Relaxed structures: Pm-3m YAg(110) on P63/mmc InSe(0001)

4 cells of YAg(110) on 5 of InSe(0001), with [001] along [1-100]; the film is strained by −1.4% and −3.4% in the plane and +2.4% along its normal. The learned potential PET-MAD placed the film on the substrate, for up to three pairs of terminations. DFT then relaxed up to 6 Å on each side of the interface, with the rest of the substrate held and the rest of the film rigid, and the same atoms of each slab alone.

The interface (20 Ag, 30 In, 30 Se and 20 Y atoms), relaxed in r2SCAN+rVV10:
100
Lattice="0 6.9726 0 -10.0641 -3.4863 0 0 0 50.4" pbc="T T F"
Se -10.058 -1.156 7.679
Se -6.032 -1.156 7.679
Se -8.045 2.33 7.679
Se -4.019 2.33 7.679
Se -2.006 5.816 7.679
In -8.045 -2.317 8.948
In -10.058 1.17 8.948
In -6.033 1.17 8.948
In -2.007 1.17 8.948
In -4.02 4.656 8.948
In -8.051 -2.324 11.746
In -6.038 1.162 11.746
In -2.013 1.162 11.746
In -4.026 4.648 11.746
In 0 4.648 11.746
Se -6.038 -1.162 13.013
Se -8.051 2.324 13.013
Se -4.026 2.324 13.013
Se 0 2.324 13.013
Se -2.013 5.811 13.013
Se -8.051 -2.324 16.142
Se -6.038 1.162 16.142
Se -2.013 1.162 16.142
Se -4.026 4.648 16.142
Se 0 4.648 16.142
In -6.038 -1.162 17.41
In -8.051 2.324 17.41
In -4.026 2.324 17.41
In 0 2.324 17.41
In -2.013 5.811 17.41
In -6.038 -1.162 20.201
In -8.051 2.324 20.201
In -4.026 2.324 20.201
In 0 2.324 20.201
In -2.013 5.811 20.201
Se -8.051 -2.324 21.469
Se -6.038 1.162 21.469
Se -2.013 1.162 21.469
Se -4.026 4.648 21.469
Se 0 4.648 21.469
Se -6.038 -1.162 24.598
Se -8.051 2.324 24.598
Se -4.026 2.324 24.598
Se 0 2.324 24.598
Se -2.013 5.811 24.598
In -8.044 -2.323 25.898
In -2.012 1.148 25.878
In -6.043 1.163 25.895
In -4.022 4.651 25.933
In -0.004 4.65 25.932
In -10.048 -3.436 28.048
In -2.028 3.38 28.023
In -8.062 -0.03 28.119
In -4.067 0.047 28.054
In -6.062 3.456 28.112
Se -2.02 5.862 29.65
Se -6.009 -1.08 30.02
Se -8.089 2.406 30.02
Se -3.879 2.371 30.071
Se -0.15 2.382 30.07
Y -2.007 0.721 31.685
Y -2.02 4.061 31.735
Y -7.057 0.649 31.965
Y -7.036 4.134 31.969
Ag -9.532 -1.104 32.639
Ag -4.511 -1.08 32.564
Ag -9.586 2.39 32.565
Ag -4.558 2.364 32.639
Ag -2.014 5.888 34.294
Ag -2.015 2.371 34.378
Ag -7.055 -1.097 34.563
Ag -7.038 2.385 34.567
Y -9.587 -2.851 34.942
Y -9.605 0.649 34.937
Y -4.502 0.634 34.949
Y -4.494 4.133 34.93
Ag -9.562 -1.104 37.45
Ag -4.53 -1.104 37.45
Y -7.046 0.64 37.45
Y -2.014 0.64 37.45
Ag -9.562 2.383 37.45
Ag -4.53 2.383 37.45
Y -7.046 4.126 37.45
Y -2.014 4.126 37.45
Y -9.564 -2.849 40.031
Y -9.564 0.638 40.031
Y -4.532 0.638 40.031
Y -4.532 4.124 40.031
Ag -7.047 -1.1 40.167
Ag -7.047 2.386 40.167
Ag -2.015 2.386 40.167
Ag -2.015 5.872 40.167
Ag -9.567 -1.1 42.441
Ag -4.535 -1.1 42.441
Ag -9.567 2.387 42.441
Ag -4.535 2.387 42.441
Y -7.049 0.645 42.712
Y -2.017 0.645 42.712
Y -7.049 4.131 42.712
Y -2.017 4.131 42.712

The strained slab of Pm-3m YAg(110) alone (20 Ag and 20 Y atoms), relaxed in r2SCAN+rVV10:
40
Lattice="0 6.9726 0 -10.0641 -3.4863 0 0 0 24" pbc="T T F"
Y -7.046 0.631 6.717
Y -2.014 0.631 6.717
Y -7.046 4.118 6.717
Y -2.014 4.118 6.717
Ag -9.562 -1.112 7.026
Ag -4.53 -1.112 7.027
Ag -9.562 2.374 7.026
Ag -4.53 2.374 7.027
Ag -7.045 -1.112 9.271
Ag -7.045 2.374 9.271
Ag -2.013 2.374 9.271
Ag -2.013 5.86 9.271
Y -9.561 -2.856 9.443
Y -9.561 0.63 9.443
Y -4.529 0.63 9.443
Y -4.529 4.117 9.443
Ag -9.558 -1.115 11.996
Ag -4.526 -1.115 11.996
Y -7.042 0.629 11.996
Y -2.01 0.629 11.996
Ag -9.558 2.372 11.996
Ag -4.526 2.372 11.996
Y -7.042 4.115 11.996
Y -2.01 4.115 11.996
Y -9.561 -2.86 14.577
Y -9.561 0.627 14.577
Y -4.529 0.627 14.577
Y -4.529 4.113 14.577
Ag -7.044 -1.111 14.713
Ag -7.044 2.375 14.713
Ag -2.012 2.375 14.713
Ag -2.012 5.861 14.713
Ag -9.563 -1.111 16.987
Ag -4.532 -1.111 16.987
Ag -9.563 2.376 16.987
Ag -4.532 2.376 16.987
Y -7.046 0.634 17.258
Y -2.014 0.634 17.258
Y -7.046 4.121 17.258
Y -2.014 4.121 17.258
